Relaxed crystal structures

Cu5O2(PO4)2 (P-1), relaxed in HSE06:
{"group": "P-1", "cell": {"a": 5.331, "b": 5.377, "c": 7.693, "alpha": 81.37, "beta": 88.14, "gamma": 66.98}, "sites": [["Cu", "1a", 0, 0, 0], ["Cu", "2i", 0.1175, 0.7524, 0.6406], ["Cu", "2i", 0.282, 0.381, 0.0535], ["P", "2i", 0.4458, 0.8388, 0.2856], ["O", "2i", 0.0463, 0.6888, 0.8901], ["O", "2i", 0.1901, 0.8987, 0.4001], ["O", "2i", 0.3089, 0.3829, 0.6183], ["O", "2i", 0.3725, 0.7495, 0.115], ["O", "2i", 0.498, 0.9019, 0.7681]]}

K2Ru2O3(PO4)2 (R32), relaxed in HSE06:
{"group": "R32", "cell": {"a": 4.967, "c": 33.438}, "sites": [["K", "6c", 0, 0, 0.206], ["Ru", "6c", 0, 0, 0.3631], ["P", "6c", 0, 0, 0.0807], ["O", "6c", 0, 0, 0.126], ["O", "9d", 0.6126, 0, 0], ["O", "18f", 0.2665, 0.9492, 0.066]]}

Ba2Tc2O3(PO4)2 (R-3m), relaxed in HSE06:
{"group": "R-3m", "cell": {"a": 5.521, "c": 29.198}, "sites": [["Ba", "6c", 0, 0, 0.2679], ["Tc", "6c", 0, 0, 0.1342], ["P", "6c", 0, 0, 0.4065], ["O", "6c", 0, 0, 0.3547], ["O", "9d", 0.5, 0, 0.5], ["O", "18h", 0.1539, 0.8461, 0.5776]]}

Na2BaTc2O3(PO4)2 (R32), relaxed in HSE06:
{"group": "R32", "cell": {"a": 5.262, "c": 28.472}, "sites": [["Ba", "3b", 0, 0, 0.5], ["Na", "6c", 0, 0, 0.263], ["Tc", "6c", 0, 0, 0.3695], ["P", "6c", 0, 0, 0.1022], ["O", "6c", 0, 0, 0.1553], ["O", "9d", 0.5648, 0, 0], ["O", "18f", 0.2192, 0.9053, 0.0845]]}

NaTcPO5 (P321), relaxed in HSE06:
{"group": "P321", "cell": {"a": 5.316, "c": 8.573}, "sites": [["Na", "2d", "1/3", "2/3", 0.7705], ["Tc", "2d", "1/3", "2/3", 0.1188], ["P", "2c", 0, 0, 0.3161], ["O", "1b", 0, 0, 0.5], ["O", "3e", 0.5657, 0, 0], ["O", "6g", 0.2262, 0.9191, 0.2703]]}

KTcPO5 (C2), relaxed in HSE06:
{"group": "C2", "cell": {"a": 9.525, "b": 5.43, "c": 8.153, "beta": 90.01}, "sites": [["K", "4c", 0.1665, 0, 0.1582], ["Tc", "4c", 0.1665, 0.0357, 0.6129], ["P", "4c", 0.001, 0.5079, 0.1876], ["O", "2a", 0, 0.6067, 0], ["O", "2b", 0, 0.0888, 0.5], ["O", "4c", 0.0718, 0.7157, 0.7265], ["O", "4c", 0.0787, 0.264, 0.8145], ["O", "4c", 0.1563, 0.4773, 0.2236], ["O", "4c", 0.2447, 0.8211, 0.4592]]}

K2Na2Tc2O3(PO4)2 (R32), relaxed in HSE06:
{"group": "R32", "cell": {"a": 5.239, "c": 35.04}, "sites": [["K", "6c", 0, 0, 0.2016], ["Na", "6c", 0, 0, 0.3865], ["Tc", "6c", 0, 0, 0.3034], ["P", "6c", 0, 0, 0.0829], ["O", "6c", 0, 0, 0.1264], ["O", "9d", 0.4299, 0, 0], ["O", "18f", 0.7705, 0.0823, 0.0687]]}

Cs2Na2Tc2O3(PO4)2 (R32), relaxed in HSE06:
{"group": "R32", "cell": {"a": 5.276, "c": 37.647}, "sites": [["Cs", "6c", 0, 0, 0.2027], ["Na", "6c", 0, 0, 0.3827], ["Tc", "6c", 0, 0, 0.3056], ["P", "6c", 0, 0, 0.0765], ["O", "6c", 0, 0, 0.1171], ["O", "9d", 0.4342, 0, 0], ["O", "18f", 0.7724, 0.0823, 0.0634]]}

Cs2Os2O3(PO4)2 (R32), relaxed in HSE06:
{"group": "R32", "cell": {"a": 5.137, "c": 35.963}, "sites": [["Cs", "6c", 0, 0, 0.2068], ["Os", "6c", 0, 0, 0.3614], ["P", "6c", 0, 0, 0.075], ["O", "6c", 0, 0, 0.1172], ["O", "9d", 0.581, 0, 0], ["O", "18f", 0.2407, 0.9244, 0.0616]]}

Cs2K2Tc2O3(PO4)2 (R-3m), relaxed in HSE06:
{"group": "R-3m", "cell": {"a": 5.454, "c": 37.24}, "sites": [["Cs", "6c", 0, 0, 0.2978], ["K", "6c", 0, 0, 0.1072], ["Tc", "6c", 0, 0, 0.1937], ["P", "6c", 0, 0, 0.4232], ["O", "6c", 0, 0, 0.382], ["O", "9d", 0.5, 0, 0.5], ["O", "18h", 0.1556, 0.8444, 0.436]]}

Rb2KNaTc2O3(PO4)2 (R3), relaxed in HSE06:
{"group": "R3", "cell": {"a": 5.364, "c": 35.978}, "sites": [["Rb", "3a", 0, 0, 0.2037], ["Rb", "3a", 0, 0, 0.8004], ["Na", "3a", 0, 0, 0.389], ["K", "3a", 0, 0, 0.6087], ["Tc", "3a", 0, 0, 0.3081], ["Tc", "3a", 0, 0, 0.6987], ["P", "3a", 0, 0, 0.083], ["P", "3a", 0, 0, 0.9224], ["O", "3a", 0, 0, 0.1255], ["O", "3a", 0, 0, 0.8799], ["O", "9b", 0.4617, -0.0013, 0.0037], ["O", "9b", 0.7845, 0.0931, 0.0693], ["O", "9b", 0.1462, 0.8312, 0.9359]]}

Cs2Na2Tc2O3(PO4)2 (P63/m), relaxed in HSE06:
{"group": "P6_3/m", "cell": {"a": 5.313, "c": 25.427}, "sites": [["Cs", "4f", "1/3", "2/3", 0.0527], ["Na", "4e", 0, 0, 0.1896], ["Tc", "4f", "1/3", "2/3", 0.2013], ["P", "4f", "2/3", "1/3", 0.1326], ["O", "4f", "2/3", "1/3", 0.0726], ["O", "6h", 0.2543, 0.3598, 0.25], ["O", "12i", 0.598, 0.5691, 0.1524]]}

Cs2Na2Tc2O3(PO4)2 (P-1), relaxed in HSE06:
{"group": "P-1", "cell": {"a": 5.132, "b": 5.216, "c": 12.7, "alpha": 86.16, "beta": 87.23, "gamma": 118.38}, "sites": [["Cs", "2i", 0.1941, 0.8552, 0.3919], ["Na", "2i", 0.6007, 0.5955, 0.1247], ["Tc", "2i", 0.2735, 0.9569, 0.0859], ["P", "2i", 0.9021, 0.2423, 0.2295], ["O", "1a", 0, 0, 0], ["O", "2i", 0.603, 0.2668, 0.0004], ["O", "2i", 0.6067, 0.0067, 0.1917], ["O", "2i", 0.1638, 0.1872, 0.1934], ["O", "2i", 0.9774, 0.557, 0.1859], ["O", "2i", 0.8705, 0.2159, 0.3503]]}

Cs2Fe2HfO3(PO4)2 (R32), relaxed in r2SCAN+U:
{"group": "R32", "cell": {"a": 5.503, "c": 33.931}, "sites": [["Cs", "6c", 0, 0, 0.0677], ["Hf", "3b", 0, 0, 0.5], ["Fe", "6c", 0, 0, 0.3188], ["P", "6c", 0, 0, 0.2153], ["O", "6c", 0, 0, 0.2601], ["O", "9d", 0.3648, 0, 0], ["O", "18f", 0.5138, 0.4863, 0.1326]]}

Cs2Fe2HfO3(PO4)2 (R32), relaxed in HSE06:
{"group": "R32", "cell": {"a": 5.51, "c": 33.968}, "sites": [["Cs", "6c", 0, 0, 0.0668], ["Hf", "3b", 0, 0, 0.5], ["Fe", "6c", 0, 0, 0.3186], ["P", "6c", 0, 0, 0.2151], ["O", "6c", 0, 0, 0.2599], ["O", "9d", 0.3712, 0, 0], ["O", "18f", 0.5142, 0.4859, 0.1327]]}

Cs2Fe2HfO3(PO4)2 (P321), relaxed in HSE06:
{"group": "P321", "cell": {"a": 5.503, "c": 11.648}, "sites": [["Cs", "2c", 0, 0, 0.1774], ["Hf", "1b", 0, 0, 0.5], ["Fe", "2d", "2/3", "1/3", 0.0515], ["P", "2d", "2/3", "1/3", 0.3564], ["O", "2d", "2/3", "1/3", 0.2249], ["O", "3e", 0.3885, 0, 0], ["O", "6g", 0.3613, 0.1807, 0.3996]]}

Cs2Fe2HfO3(PO4)2 (R3), relaxed in HSE06:
{"group": "R3", "cell": {"a": 5.641, "c": 33.928}, "sites": [["Cs", "3a", 0, 0, 0.0627], ["Cs", "3a", 0, 0, 0.8965], ["Hf", "3a", 0, 0, 0.4778], ["Fe", "3a", 0, 0, 0.2973], ["Fe", "3a", 0, 0, 0.7661], ["P", "3a", 0, 0, 0.1968], ["P", "3a", 0, 0, 0.6618], ["O", "3a", 0, 0, 0.2441], ["O", "3a", 0, 0, 0.706], ["O", "9b", 0.5135, 0.037, -0.0207], ["O", "9b", 0.5723, 0.5828, 0.1131], ["O", "9b", 0.1239, 0.8236, 0.1858]]}
